Relaxed structures from a DFT study of an adlayer of N(CH3)2 on Si-terminated ZrSi2(021) (axes c < a < b)

They can include metastable forms and reference structures, such as a clean host or a free molecule. Learned potentials proposed many of the starting structures, and made any amorphous part.

A slab (C8H24N4Si36Zr18), relaxed in rev-vdW-DF2 with the first 30 atoms held:
90
Lattice="9.9472 0 0 -3.7619 9.2084 0 0 0 27.5" pbc="T T F"
Si 2.498 0.55 6
Si 4.559 3.619 6
Si 6.621 6.689 6
Si 7.399 1.712 6.352
Si -0.487 4.781 6.352
Si 1.575 7.851 6.352
Zr 9.669 0.187 7.045
Zr 1.783 3.256 7.045
Zr 3.845 6.326 7.045
Zr 4.782 1.242 7.301
Zr 6.844 4.311 7.301
Zr -1.041 7.381 7.301
Si -0.833 2.787 7.993
Si 1.229 5.856 7.993
Si 3.291 8.926 7.993
Si 2.007 0.879 8.345
Si 4.068 3.949 8.345
Si 6.13 7.018 8.345
Si 5.917 2.707 9.291
Si -1.969 5.777 9.291
Si 0.093 8.846 9.291
Si 8.756 0.8 9.642
Si 0.871 3.869 9.642
Si 2.932 6.939 9.642
Zr 3.141 2.345 10.335
Zr 5.202 5.414 10.335
Zr -2.683 8.484 10.335
Zr 6.14 0.33 10.591
Zr 8.202 3.4 10.591
Zr 0.316 6.469 10.591
Si 0.512 1.89 11.248
Si 2.553 4.954 11.282
Si 4.625 8.027 11.28
Si 5.456 3.014 11.63
Si -0.385 9.162 11.639
Si -2.439 6.102 11.651
Si 7.295 1.774 12.569
Si -0.635 4.873 12.594
Si 1.456 7.946 12.605
Si 2.257 2.917 12.973
Si -3.513 9.089 13.013
Si 4.331 6 13.087
Zr 4.622 1.332 13.559
Zr 6.663 4.408 13.594
Zr -1.21 7.528 13.589
Zr -0.347 2.492 13.839
Zr 1.622 5.549 13.874
Zr 3.755 8.581 13.931
Si 3.981 3.895 14.407
Si 6.122 7.098 14.442
Si 1.941 1.004 14.464
Si 7.071 1.955 14.889
Si -0.833 4.977 15.093
Si 1.27 8.034 15.111
N 5.118 7.838 15.827
H 0.032 0.449 16.059
N 3.646 3.872 16.138
H 2.139 5.38 16.145
H 4.281 5.931 16.208
H 6.555 4.727 16.435
H 1.587 3.732 16.649
H 5.145 2.49 16.652
C 2.436 4.439 16.674
C 4.535 6.846 16.746
H -1.159 7.723 16.678
C 5.733 8.883 16.666
N -1.354 5.135 16.792
N 0.808 8.477 16.766
C 4.259 2.969 17.092
H 6.446 0.112 17.204
H 2.708 0.217 17.191
C 7.316 4.624 17.23
H 3.632 7.253 17.224
H 8.714 0.158 17.278
C -0.554 8.438 17.26
H 6.487 8.441 17.344
H 3.553 2.174 17.397
H 7.352 3.547 17.507
H 5.261 6.586 17.538
H 0.471 5.828 17.574
H 2.587 4.77 17.722
C 1.755 9.03 17.717
C -0.41 5.252 17.888
H 4.567 3.519 18.005
H 6.958 5.19 18.113
H 5.113 0.721 18.215
H -0.078 4.266 18.276
H -0.571 8.115 18.317
H 2.003 8.299 18.514
H -0.878 5.793 18.73

A slab (C8H24N4Si36Zr18), relaxed in rev-vdW-DF2 with the first 30 atoms held:
90
Lattice="9.9472 0 0 -3.7619 9.2084 0 0 0 27.5" pbc="T T F"
Si 2.498 0.55 6
Si 4.559 3.619 6
Si 6.621 6.689 6
Si 7.399 1.712 6.352
Si -0.487 4.781 6.352
Si 1.575 7.851 6.352
Zr 9.669 0.187 7.045
Zr 1.783 3.256 7.045
Zr 3.845 6.326 7.045
Zr 4.782 1.242 7.301
Zr 6.844 4.311 7.301
Zr -1.041 7.381 7.301
Si -0.833 2.787 7.993
Si 1.229 5.856 7.993
Si 3.291 8.926 7.993
Si 2.007 0.879 8.345
Si 4.068 3.949 8.345
Si 6.13 7.018 8.345
Si 5.917 2.707 9.291
Si -1.969 5.777 9.291
Si 0.093 8.846 9.291
Si 8.756 0.8 9.642
Si 0.871 3.869 9.642
Si 2.932 6.939 9.642
Zr 3.141 2.345 10.335
Zr 5.202 5.414 10.335
Zr -2.683 8.484 10.335
Zr 6.14 0.33 10.591
Zr 8.202 3.4 10.591
Zr 0.316 6.469 10.591
Si 0.512 1.89 11.249
Si 2.553 4.954 11.282
Si 4.625 8.027 11.28
Si 5.456 3.013 11.63
Si -0.384 9.162 11.639
Si -2.439 6.102 11.651
Si 7.295 1.773 12.569
Si -0.634 4.872 12.594
Si 1.457 7.946 12.605
Si 2.257 2.917 12.973
Si -3.513 9.088 13.013
Si 4.332 6 13.087
Zr 4.622 1.331 13.559
Zr 6.664 4.408 13.593
Zr -1.209 7.527 13.59
Zr -0.347 2.492 13.84
Zr 1.622 5.548 13.874
Zr 3.756 8.581 13.932
Si 3.982 3.895 14.406
Si 6.122 7.097 14.442
Si 1.942 1.004 14.463
Si 7.071 1.955 14.889
Si -0.833 4.977 15.093
Si 1.271 8.034 15.111
N 5.12 7.835 15.828
H 0.036 0.445 16.057
N 3.647 3.873 16.137
H 2.137 5.378 16.146
H 4.284 5.927 16.212
H 6.557 4.727 16.438
H 1.588 3.728 16.646
H 5.15 2.496 16.654
C 2.436 4.438 16.672
C 4.537 6.844 16.748
H -1.157 7.726 16.683
C 5.736 8.88 16.665
N -1.352 5.135 16.792
N 0.813 8.476 16.767
C 4.264 2.975 17.093
H 6.453 0.108 17.203
H 2.715 0.22 17.195
C 7.319 4.623 17.232
H 3.636 7.251 17.227
H 8.719 0.157 17.278
C -0.549 8.439 17.263
H 6.491 8.437 17.342
H 3.56 2.179 17.401
H 7.357 3.546 17.506
H 5.265 6.584 17.539
H 0.474 5.829 17.572
H 2.585 4.766 17.721
C 1.76 9.03 17.716
C -0.406 5.253 17.886
H 4.572 3.528 18.004
H 6.962 5.187 18.116
H 5.122 0.724 18.211
H -0.074 4.267 18.274
H -0.565 8.117 18.32
H 2.007 8.302 18.516
H -0.874 5.793 18.73

A slab (C10H30N5Si36Zr18), relaxed in rev-vdW-DF2 with the first 30 atoms held:
99
Lattice="9.9472 0 0 -3.7619 9.2084 0 0 0 27.5" pbc="T T F"
Si 2.498 0.55 6
Si 4.559 3.619 6
Si 6.621 6.689 6
Si 7.399 1.712 6.352
Si -0.487 4.781 6.352
Si 1.575 7.851 6.352
Zr 9.669 0.187 7.045
Zr 1.783 3.256 7.045
Zr 3.845 6.326 7.045
Zr 4.782 1.242 7.301
Zr 6.844 4.311 7.301
Zr -1.041 7.381 7.301
Si -0.833 2.787 7.993
Si 1.229 5.856 7.993
Si 3.291 8.926 7.993
Si 2.007 0.879 8.345
Si 4.068 3.949 8.345
Si 6.13 7.018 8.345
Si 5.917 2.707 9.291
Si -1.969 5.777 9.291
Si 0.093 8.846 9.291
Si 8.756 0.8 9.642
Si 0.871 3.869 9.642
Si 2.932 6.939 9.642
Zr 3.141 2.345 10.335
Zr 5.202 5.414 10.335
Zr -2.683 8.484 10.335
Zr 6.14 0.33 10.591
Zr 8.202 3.4 10.591
Zr 0.316 6.469 10.591
Si 0.508 1.899 11.249
Si 2.567 4.966 11.286
Si 4.623 8.019 11.277
Si 5.463 3.019 11.625
Si -2.41 6.079 11.633
Si -0.376 9.16 11.639
Si 7.31 1.761 12.535
Si -0.603 4.857 12.587
Si 1.447 7.941 12.57
Si 2.272 2.95 13.014
Si 4.354 5.971 13.086
Si -3.547 9.029 13.06
Zr 4.622 1.375 13.569
Zr 6.743 4.379 13.575
Zr -1.195 7.482 13.593
Zr 1.642 5.575 13.85
Zr -0.35 2.465 13.863
Zr 3.694 8.577 13.85
Si 1.964 0.926 14.399
Si 6.165 6.955 14.436
Si 4.084 3.979 14.517
Si 7.04 1.923 14.838
Si 1.192 8.122 15.047
Si -0.774 4.945 15.129
N 0.925 1.691 15.746
H 1.902 3.541 15.823
H 3.565 7.337 15.867
H 4.476 8.908 15.991
N 5.668 7.135 16.116
N 4.134 4.214 16.282
C 4.442 7.838 16.34
H -3.555 9.013 16.305
H 2.634 5.718 16.364
C 1.503 2.791 16.506
H -1.182 8.292 16.609
C 0.3 0.804 16.729
H 5.43 2.6 16.665
N 0.872 8.742 16.697
N -0.911 4.877 16.924
H 9.262 1.198 17.025
H 7.57 3.374 16.966
C 3.268 5.1 17.028
H 7.357 6.278 16.994
H 6.511 0.401 17.111
H 0.718 3.258 17.111
H 2.301 2.426 17.174
C 4.792 3.311 17.205
H 0.564 6.335 17.297
C 6.411 6.743 17.297
C -0.45 8.768 17.281
H 4.195 7.919 17.408
H 2.989 0.599 17.468
H 0.922 0.736 17.64
C 1.875 9.196 17.637
C 8.215 3.938 17.653
H 2.594 4.538 17.699
H 3.846 5.782 17.675
H 4.057 2.728 17.798
C -0.073 5.623 17.837
H 5.413 3.87 17.929
H 5.846 6.015 17.907
H 6.638 7.611 17.947
H -1.112 3.21 18.221
H 5.228 0.791 18.274
H -0.481 8.237 18.25
H 2.214 8.386 18.318
H 7.577 4.455 18.398
H 0.576 4.947 18.433
H -0.691 6.18 18.57

A slab (C10H30N5Si36Zr18), relaxed in rev-vdW-DF2 with the first 30 atoms held:
99
Lattice="9.9472 0 0 -3.7619 9.2084 0 0 0 27.5" pbc="T T F"
Si 2.498 0.55 6
Si 4.559 3.619 6
Si 6.621 6.689 6
Si 7.399 1.712 6.352
Si -0.487 4.781 6.352
Si 1.575 7.851 6.352
Zr 9.669 0.187 7.045
Zr 1.783 3.256 7.045
Zr 3.845 6.326 7.045
Zr 4.782 1.242 7.301
Zr 6.844 4.311 7.301
Zr -1.041 7.381 7.301
Si -0.833 2.787 7.993
Si 1.229 5.856 7.993
Si 3.291 8.926 7.993
Si 2.007 0.879 8.345
Si 4.068 3.949 8.345
Si 6.13 7.018 8.345
Si 5.917 2.707 9.291
Si -1.969 5.777 9.291
Si 0.093 8.846 9.291
Si 8.756 0.8 9.642
Si 0.871 3.869 9.642
Si 2.932 6.939 9.642
Zr 3.141 2.345 10.335
Zr 5.202 5.414 10.335
Zr -2.683 8.484 10.335
Zr 6.14 0.33 10.591
Zr 8.202 3.4 10.591
Zr 0.316 6.469 10.591
Si 0.503 1.887 11.248
Si 2.558 4.968 11.28
Si 4.628 8.014 11.274
Si 5.466 3.02 11.623
Si -2.408 6.082 11.637
Si -0.384 9.146 11.643
Si 7.312 1.774 12.53
Si -0.596 4.86 12.597
Si 1.447 7.941 12.571
Si 2.27 2.939 13.022
Si -3.549 9.018 13.045
Si 4.364 6.009 13.069
Zr 4.613 1.363 13.555
Zr 6.752 4.395 13.577
Zr -1.197 7.457 13.624
Zr 3.704 8.613 13.803
Zr -0.336 2.469 13.857
Zr 1.661 5.585 13.895
Si 1.941 0.872 14.398
Si 4.105 3.962 14.357
Si 6.104 6.965 14.564
Si 7.02 1.928 14.832
Si -0.766 4.902 15.149
Si 1.239 8.164 15.055
N 0.879 1.594 15.743
H 9.398 0.066 15.796
H 2.826 6.156 15.886
H 1.759 4.686 16.009
N 3.863 4.311 16.065
H 3.779 7.763 16.225
H 2.479 2.818 16.319
C 2.73 5.147 16.343
N 5.752 6.979 16.309
C -0.022 0.723 16.486
C 1.552 2.428 16.739
H -1.102 8.367 16.681
N 0.959 8.765 16.717
H 5.421 3.161 16.839
H -2.295 6.287 16.872
H 6.628 0.403 17.018
H 9.183 1.331 17.025
H 0.886 3.245 17.047
H 7.707 3.155 16.976
N -0.816 4.703 16.95
C 4.572 7.496 16.952
H 0.541 0.123 17.222
C 4.576 3.763 17.199
H 0.505 6.294 17.349
C 6.746 6.699 17.322
H 2.579 5.317 17.419
C -0.332 8.755 17.365
C 5.743 0.092 17.593
H 1.795 1.832 17.635
H 4.784 8.397 17.558
H 3.147 0.567 17.672
C 8.293 3.771 17.673
H 4.145 6.757 17.654
H 3.934 3.11 17.824
H 4.972 4.561 17.851
C -0.083 5.534 17.881
H -2.938 7.604 17.905
H 5.363 0.985 18.125
H 6.351 5.97 18.055
H -1.042 3.096 18.307
H -0.334 8.132 18.279
H 7.593 4.294 18.354
H 2.297 8.568 18.366
H 0.602 4.924 18.509
H -0.771 6.049 18.582

A slab (C10H30N5Si36Zr18), relaxed in rev-vdW-DF2 with the first 30 atoms held:
99
Lattice="9.9472 0 0 -3.7619 9.2084 0 0 0 27.5" pbc="T T F"
Si 2.498 0.55 6
Si 4.559 3.619 6
Si 6.621 6.689 6
Si 7.399 1.712 6.352
Si -0.487 4.781 6.352
Si 1.575 7.851 6.352
Zr 9.669 0.187 7.045
Zr 1.783 3.256 7.045
Zr 3.845 6.326 7.045
Zr 4.782 1.242 7.301
Zr 6.844 4.311 7.301
Zr -1.041 7.381 7.301
Si -0.833 2.787 7.993
Si 1.229 5.856 7.993
Si 3.291 8.926 7.993
Si 2.007 0.879 8.345
Si 4.068 3.949 8.345
Si 6.13 7.018 8.345
Si 5.917 2.707 9.291
Si -1.969 5.777 9.291
Si 0.093 8.846 9.291
Si 8.756 0.8 9.642
Si 0.871 3.869 9.642
Si 2.932 6.939 9.642
Zr 3.141 2.345 10.335
Zr 5.202 5.414 10.335
Zr -2.683 8.484 10.335
Zr 6.14 0.33 10.591
Zr 8.202 3.4 10.591
Zr 0.316 6.469 10.591
Si 0.503 1.887 11.248
Si 2.558 4.968 11.28
Si 4.628 8.014 11.275
Si 5.467 3.019 11.623
Si -2.408 6.081 11.637
Si -0.384 9.145 11.643
Si 7.312 1.773 12.531
Si -0.597 4.859 12.598
Si 1.447 7.939 12.57
Si 2.269 2.937 13.021
Si -3.549 9.016 13.047
Si 4.363 6.007 13.07
Zr 4.614 1.361 13.553
Zr 6.752 4.394 13.578
Zr -1.198 7.455 13.623
Zr 3.703 8.611 13.804
Zr -0.337 2.468 13.859
Zr 1.661 5.583 13.894
Si 1.943 0.871 14.398
Si 4.105 3.958 14.357
Si 6.101 6.962 14.567
Si 7.019 1.926 14.833
Si 1.241 8.155 15.053
Si -0.765 4.901 15.152
N 0.88 1.591 15.744
H 9.401 0.062 15.795
H 2.834 6.153 15.883
H 1.76 4.687 16.012
N 3.863 4.305 16.065
H 3.771 7.775 16.219
H 2.474 2.823 16.316
C 2.733 5.145 16.343
N 5.74 6.977 16.311
C -0.019 0.718 16.486
C 1.549 2.429 16.739
H -1.097 8.259 16.669
N 0.951 8.717 16.724
H 5.414 3.145 16.841
H -2.321 6.257 16.888
C 4.561 7.506 16.948
H 6.598 0.4 17.035
H 9.185 1.325 17.026
H 0.88 3.242 17.047
H 7.69 3.162 16.973
N -0.822 4.701 16.953
H 0.545 0.117 17.22
C 4.571 3.751 17.201
C 6.724 6.687 17.33
C -0.352 8.705 17.345
H 2.585 5.32 17.418
H 0.514 6.278 17.364
C 5.714 0.078 17.604
H 3.089 0.522 17.591
H 1.797 1.834 17.636
H 4.777 8.406 17.552
C 8.282 3.77 17.672
H 4.126 6.772 17.651
H 3.924 3.099 17.822
H 4.968 4.545 17.855
C -0.081 5.519 17.889
H -2.948 7.592 17.909
H 5.31 0.969 18.12
H 6.314 5.97 18.066
H -1.056 3.086 18.3
H -0.354 8.129 18.29
H 7.588 4.294 18.358
H 2.274 8.57 18.389
H 0.599 4.898 18.513
H -0.764 6.034 18.595

A slab (C10H30N5Si36Zr18), relaxed in rev-vdW-DF2 with the first 30 atoms held:
99
Lattice="9.9472 0 0 -3.7619 9.2084 0 0 0 27.5" pbc="T T F"
Si 2.498 0.55 6
Si 4.559 3.619 6
Si 6.621 6.689 6
Si 7.399 1.712 6.352
Si -0.487 4.781 6.352
Si 1.575 7.851 6.352
Zr 9.669 0.187 7.045
Zr 1.783 3.256 7.045
Zr 3.845 6.326 7.045
Zr 4.782 1.242 7.301
Zr 6.844 4.311 7.301
Zr -1.041 7.381 7.301
Si -0.833 2.787 7.993
Si 1.229 5.856 7.993
Si 3.291 8.926 7.993
Si 2.007 0.879 8.345
Si 4.068 3.949 8.345
Si 6.13 7.018 8.345
Si 5.917 2.707 9.291
Si -1.969 5.777 9.291
Si 0.093 8.846 9.291
Si 8.756 0.8 9.642
Si 0.871 3.869 9.642
Si 2.932 6.939 9.642
Zr 3.141 2.345 10.335
Zr 5.202 5.414 10.335
Zr -2.683 8.484 10.335
Zr 6.14 0.33 10.591
Zr 8.202 3.4 10.591
Zr 0.316 6.469 10.591
Si 0.508 1.899 11.25
Si 2.567 4.966 11.286
Si 4.623 8.02 11.277
Si 5.462 3.02 11.625
Si -2.411 6.079 11.633
Si -0.377 9.16 11.639
Si 7.309 1.762 12.535
Si -0.605 4.858 12.587
Si 1.446 7.942 12.57
Si 2.269 2.951 13.014
Si 4.352 5.973 13.085
Si -3.549 9.031 13.059
Zr 4.619 1.377 13.569
Zr 6.74 4.381 13.574
Zr -1.198 7.484 13.593
Zr 1.639 5.577 13.849
Zr -0.353 2.467 13.863
Zr 3.692 8.579 13.851
Si 1.96 0.929 14.4
Si 6.161 6.957 14.436
Si 4.08 3.982 14.517
Si 7.036 1.926 14.838
Si 1.186 8.126 15.046
Si -0.777 4.947 15.129
N 0.92 1.695 15.747
H 1.898 3.545 15.825
H 3.558 7.344 15.871
H 4.472 8.914 15.989
N 5.662 7.139 16.116
N 4.128 4.22 16.282
C 4.438 7.844 16.34
H -3.562 9.019 16.303
H 2.626 5.722 16.361
C 1.496 2.796 16.508
H -1.187 8.3 16.61
C 0.294 0.808 16.729
H 5.431 2.613 16.667
N 0.868 8.75 16.695
N -0.922 4.883 16.923
H 9.256 1.204 17.024
H 7.558 3.381 16.962
C 3.26 5.106 17.027
H 7.349 6.28 16.997
H 6.507 0.409 17.108
H 0.71 3.264 17.11
H 2.292 2.432 17.179
C 4.786 3.318 17.206
H 0.552 6.341 17.298
C 6.404 6.749 17.298
C -0.454 8.776 17.28
H 4.194 7.931 17.408
H 2.985 0.608 17.467
H 0.915 0.739 17.641
C 1.871 9.204 17.635
C 8.203 3.943 17.65
H 2.587 4.543 17.698
H 3.837 5.79 17.672
H 4.051 2.73 17.793
C -0.086 5.628 17.837
H 5.4 3.879 17.934
H 5.838 6.026 17.911
H 6.634 7.619 17.945
H -1.125 3.214 18.218
H 5.224 0.799 18.273
H -0.483 8.247 18.251
H 2.211 8.393 18.316
H 7.565 4.46 18.395
H 0.563 4.953 18.435
H -0.705 6.187 18.569

A slab (C12H36N6Si36Zr18), relaxed in rev-vdW-DF2 with the first 30 atoms held:
108
Lattice="9.9472 0 0 -3.7619 9.2084 0 0 0 27.5" pbc="T T F"
Si 2.498 0.55 6
Si 4.559 3.619 6
Si 6.621 6.689 6
Si 7.399 1.712 6.352
Si -0.487 4.781 6.352
Si 1.575 7.851 6.352
Zr 9.669 0.187 7.045
Zr 1.783 3.256 7.045
Zr 3.845 6.326 7.045
Zr 4.782 1.242 7.301
Zr 6.844 4.311 7.301
Zr -1.041 7.381 7.301
Si -0.833 2.787 7.993
Si 1.229 5.856 7.993
Si 3.291 8.926 7.993
Si 2.007 0.879 8.345
Si 4.068 3.949 8.345
Si 6.13 7.018 8.345
Si 5.917 2.707 9.291
Si -1.969 5.777 9.291
Si 0.093 8.846 9.291
Si 8.756 0.8 9.642
Si 0.871 3.869 9.642
Si 2.932 6.939 9.642
Zr 3.141 2.345 10.335
Zr 5.202 5.414 10.335
Zr -2.683 8.484 10.335
Zr 6.14 0.33 10.591
Zr 8.202 3.4 10.591
Zr 0.316 6.469 10.591
Si 0.502 1.893 11.27
Si 2.566 4.962 11.261
Si 4.625 8.034 11.274
Si 5.473 3.007 11.638
Si -2.423 6.066 11.629
Si -0.359 9.139 11.634
Si 7.287 1.816 12.599
Si -0.615 4.872 12.597
Si 1.466 7.921 12.567
Si 2.301 2.901 13.064
Si 4.338 5.96 13.054
Si -3.56 9.042 13.081
Zr 4.678 1.311 13.579
Zr 6.732 4.394 13.604
Zr -1.197 7.441 13.573
Zr 1.672 5.596 13.844
Zr -0.367 2.541 13.856
Zr 3.71 8.691 13.851
Si 2.049 0.806 14.378
Si 4.102 3.846 14.452
Si 6.089 6.951 14.453
Si 1.143 8.048 15.068
Si 7.161 2.022 15.193
Si -0.793 5.067 15.204
H 3.05 6.143 15.537
H 0.791 3.024 15.769
H 4.778 9.175 15.819
H -0.459 1.671 15.89
H 3.436 7.923 15.912
H 1.611 5.098 16.033
N 1.603 1.104 16.061
N 3.572 4.202 16.11
N 5.466 7.198 16.099
C 0.552 2.039 16.241
C 2.706 5.321 16.206
H 4.107 1.072 16.343
C 4.475 8.2 16.273
H 6.033 3.847 16.844
N 1.049 8.382 16.835
H -2.041 6.879 16.906
N 7.384 2.269 17.004
N -0.682 5.305 17.001
H -1.246 8.682 16.962
C 1.68 0.152 17.14
H 6.317 5.586 17.078
C 4.661 0.569 17.154
H 2.727 5.755 17.213
H -3.006 8.76 17.232
H 5.623 1.086 17.262
H 0.37 2.255 17.297
H 4.345 2.691 17.319
C 3.525 3.395 17.306
C 5.582 6.357 17.264
H 4.297 8.409 17.332
H 2.587 2.823 17.407
H 4.633 5.865 17.524
C 6.641 3.35 17.607
C -1.434 6.356 17.646
H 0.941 4.1 17.684
H 8.819 0.893 17.798
H 1.296 6.584 17.886
C 0.001 4.535 18.029
C 1.496 7.648 17.997
H 1.84 0.679 18.103
H 4.081 0.694 18.088
C 7.937 1.468 18.085
H 7.316 4.086 18.072
H 5.898 6.955 18.143
H -0.773 7.089 18.133
H 3.628 4.048 18.196
H 2.572 7.79 18.235
H 5.967 2.988 18.41
H -0.625 3.724 18.443
H -2.092 5.956 18.441
H 7.192 0.77 18.529
H 8.245 2.133 18.912
H 0.247 5.192 18.883
H 0.942 7.997 18.89

A slab (C12H36N6Si36Zr18), relaxed in rev-vdW-DF2 with the first 30 atoms held:
108
Lattice="9.9472 0 0 -3.7619 9.2084 0 0 0 27.5" pbc="T T F"
Si 2.498 0.55 6
Si 4.559 3.619 6
Si 6.621 6.689 6
Si 7.399 1.712 6.352
Si -0.487 4.781 6.352
Si 1.575 7.851 6.352
Zr 9.669 0.187 7.045
Zr 1.783 3.256 7.045
Zr 3.845 6.326 7.045
Zr 4.782 1.242 7.301
Zr 6.844 4.311 7.301
Zr -1.041 7.381 7.301
Si -0.833 2.787 7.993
Si 1.229 5.856 7.993
Si 3.291 8.926 7.993
Si 2.007 0.879 8.345
Si 4.068 3.949 8.345
Si 6.13 7.018 8.345
Si 5.917 2.707 9.291
Si -1.969 5.777 9.291
Si 0.093 8.846 9.291
Si 8.756 0.8 9.642
Si 0.871 3.869 9.642
Si 2.932 6.939 9.642
Zr 3.141 2.345 10.335
Zr 5.202 5.414 10.335
Zr -2.683 8.484 10.335
Zr 6.14 0.33 10.591
Zr 8.202 3.4 10.591
Zr 0.316 6.469 10.591
Si 0.5 1.894 11.231
Si 2.559 4.989 11.29
Si 4.626 8.028 11.251
Si 5.451 3.013 11.614
Si -2.357 6.062 11.634
Si -0.365 9.154 11.624
Si 7.271 1.779 12.528
Si 1.427 7.938 12.609
Si -0.624 4.878 12.794
Si 2.259 2.993 13.012
Si -3.543 9.011 12.979
Si 4.344 5.994 13.059
Zr 6.695 4.383 13.526
Zr 4.626 1.36 13.559
Zr -1.184 7.55 13.636
Zr -0.397 2.335 13.811
Zr 3.713 8.686 13.819
Zr 1.713 5.692 13.986
Si 1.981 0.964 14.31
Si 4.109 3.898 14.432
Si 6.147 6.968 14.419
Si 7.089 1.985 15.008
Si 1.277 8.267 15.248
H 0.424 3.618 15.395
H 8.711 0.082 15.631
N 0.862 1.486 15.692
Si -0.302 6.304 15.833
H 3.335 6.287 15.829
H 3.573 8.117 15.964
N 3.8 4.272 16.133
N 5.577 7.317 16.054
C 0.76 2.852 16.156
H 6.497 4.399 16.17
H 1.86 5.264 16.153
C 4.646 8.376 16.206
C 2.972 5.403 16.379
H 1.732 3.244 16.487
H -2.67 8.806 16.591
H 3.771 1.012 16.712
N 7.08 2.464 16.738
H 8.186 4.3 16.72
C 0.916 0.637 16.888
C 7.174 3.89 16.891
H 0.026 2.896 16.972
N 1.381 8.678 17.018
H 4.928 2.796 17.063
H 6.92 6.189 17.152
H 4.588 8.718 17.244
C 4.134 3.506 17.308
C 5.95 6.67 17.282
H 2.944 5.665 17.445
C 4.222 0.451 17.542
H -0.017 0.716 17.465
H 1.733 0.975 17.543
H 5.22 5.914 17.616
N -0.371 6.1 17.611
H 3.268 2.949 17.722
H 2.989 7.561 17.847
H 7.065 0.708 17.857
H 6.846 4.188 17.902
H 1.034 4.528 17.884
C 7.318 1.761 17.971
H -1.679 7.714 17.975
H 3.411 0.003 18.137
H 4.492 4.17 18.119
H 6.041 7.419 18.091
C 2.001 7.948 18.111
H 4.748 1.155 18.209
H 8.365 1.846 18.338
C 0.212 5.024 18.399
C -1.174 6.91 18.514
H 1.396 7.1 18.458
H -0.545 4.26 18.675
H 6.679 2.173 18.78
H -1.935 6.296 19.034
H 2.138 8.626 18.974
H -0.538 7.36 19.302
H 0.614 5.423 19.351

A slab (C12H36N6Si36Zr18), relaxed in rev-vdW-DF2 with the first 30 atoms held:
108
Lattice="9.9472 0 0 -3.7619 9.2084 0 0 0 27.5" pbc="T T F"
Si 2.498 0.55 6
Si 4.559 3.619 6
Si 6.621 6.689 6
Si 7.399 1.712 6.352
Si -0.487 4.781 6.352
Si 1.575 7.851 6.352
Zr 9.669 0.187 7.045
Zr 1.783 3.256 7.045
Zr 3.845 6.326 7.045
Zr 4.782 1.242 7.301
Zr 6.844 4.311 7.301
Zr -1.041 7.381 7.301
Si -0.833 2.787 7.993
Si 1.229 5.856 7.993
Si 3.291 8.926 7.993
Si 2.007 0.879 8.345
Si 4.068 3.949 8.345
Si 6.13 7.018 8.345
Si 5.917 2.707 9.291
Si -1.969 5.777 9.291
Si 0.093 8.846 9.291
Si 8.756 0.8 9.642
Si 0.871 3.869 9.642
Si 2.932 6.939 9.642
Zr 3.141 2.345 10.335
Zr 5.202 5.414 10.335
Zr -2.683 8.484 10.335
Zr 6.14 0.33 10.591
Zr 8.202 3.4 10.591
Zr 0.316 6.469 10.591
Si 0.503 1.896 11.271
Si 2.563 4.964 11.282
Si 4.628 8.03 11.262
Si 5.459 3.001 11.629
Si -2.416 6.07 11.636
Si -0.353 9.138 11.631
Si 7.288 1.784 12.561
Si -0.592 4.867 12.584
Si 1.462 7.943 12.599
Si 2.254 2.883 13.059
Si 4.349 5.97 13.094
Si -3.525 9.027 13.055
Zr 4.637 1.311 13.569
Zr 6.706 4.375 13.568
Zr -1.138 7.459 13.586
Zr 3.758 8.669 13.846
Zr -0.411 2.55 13.86
Zr 1.672 5.615 13.873
Si 4.04 3.87 14.415
Si 6.194 6.928 14.44
Si 1.993 0.761 14.495
Si 6.998 1.914 15.052
Si -0.835 5.056 15.126
Si 1.347 8.167 15.207
H 0.995 3.08 15.496
H 8.919 0.071 15.611
H 2.815 6.078 15.895
H 1.466 4.848 15.985
H 3.74 8.148 15.98
N 1.38 1.116 16.13
N 3.493 4.093 16.082
N 5.728 7.321 16.105
H -0.465 2.203 16.214
C 4.821 8.406 16.214
C 0.655 2.333 16.251
H 5.87 4.08 16.335
C 2.511 5.095 16.329
H -0.98 7.375 16.547
N 6.809 2.271 16.795
H 3.704 0.608 16.914
H 4.497 2.491 16.945
N -0.739 5.335 16.924
N 1.473 8.403 17.012
C 6.553 3.656 17.089
H 7.451 4.272 17.058
H 0.856 2.829 17.209
C 3.685 3.18 17.183
H 4.759 8.767 17.244
H 6.573 5.825 17.277
C 5.71 6.483 17.28
H -2.142 8.565 17.263
C 1.28 0.379 17.373
H 2.789 2.582 17.399
H 2.365 5.266 17.402
H 4.8 5.859 17.356
C -0.953 6.676 17.396
C 4.35 0.138 17.66
H 0.234 0.352 17.719
H 3.114 7.208 17.669
H 7.086 0.486 17.831
C 7.291 1.546 17.949
H -0.777 3.439 17.889
H -1.891 6.758 17.975
C 2.19 7.659 18.035
H 3.944 3.738 18.106
H 6.08 3.764 18.081
C -0.571 4.489 18.092
H -0.151 6.979 18.076
H 1.856 0.879 18.179
H 4.917 0.926 18.184
H 8.374 1.676 18.158
H 5.763 7.119 18.186
H -0.048 8.859 18.423
H 0.448 4.576 18.529
H 1.585 6.852 18.499
H 6.761 1.894 18.855
H -1.28 4.794 18.888
H 2.459 8.333 18.869
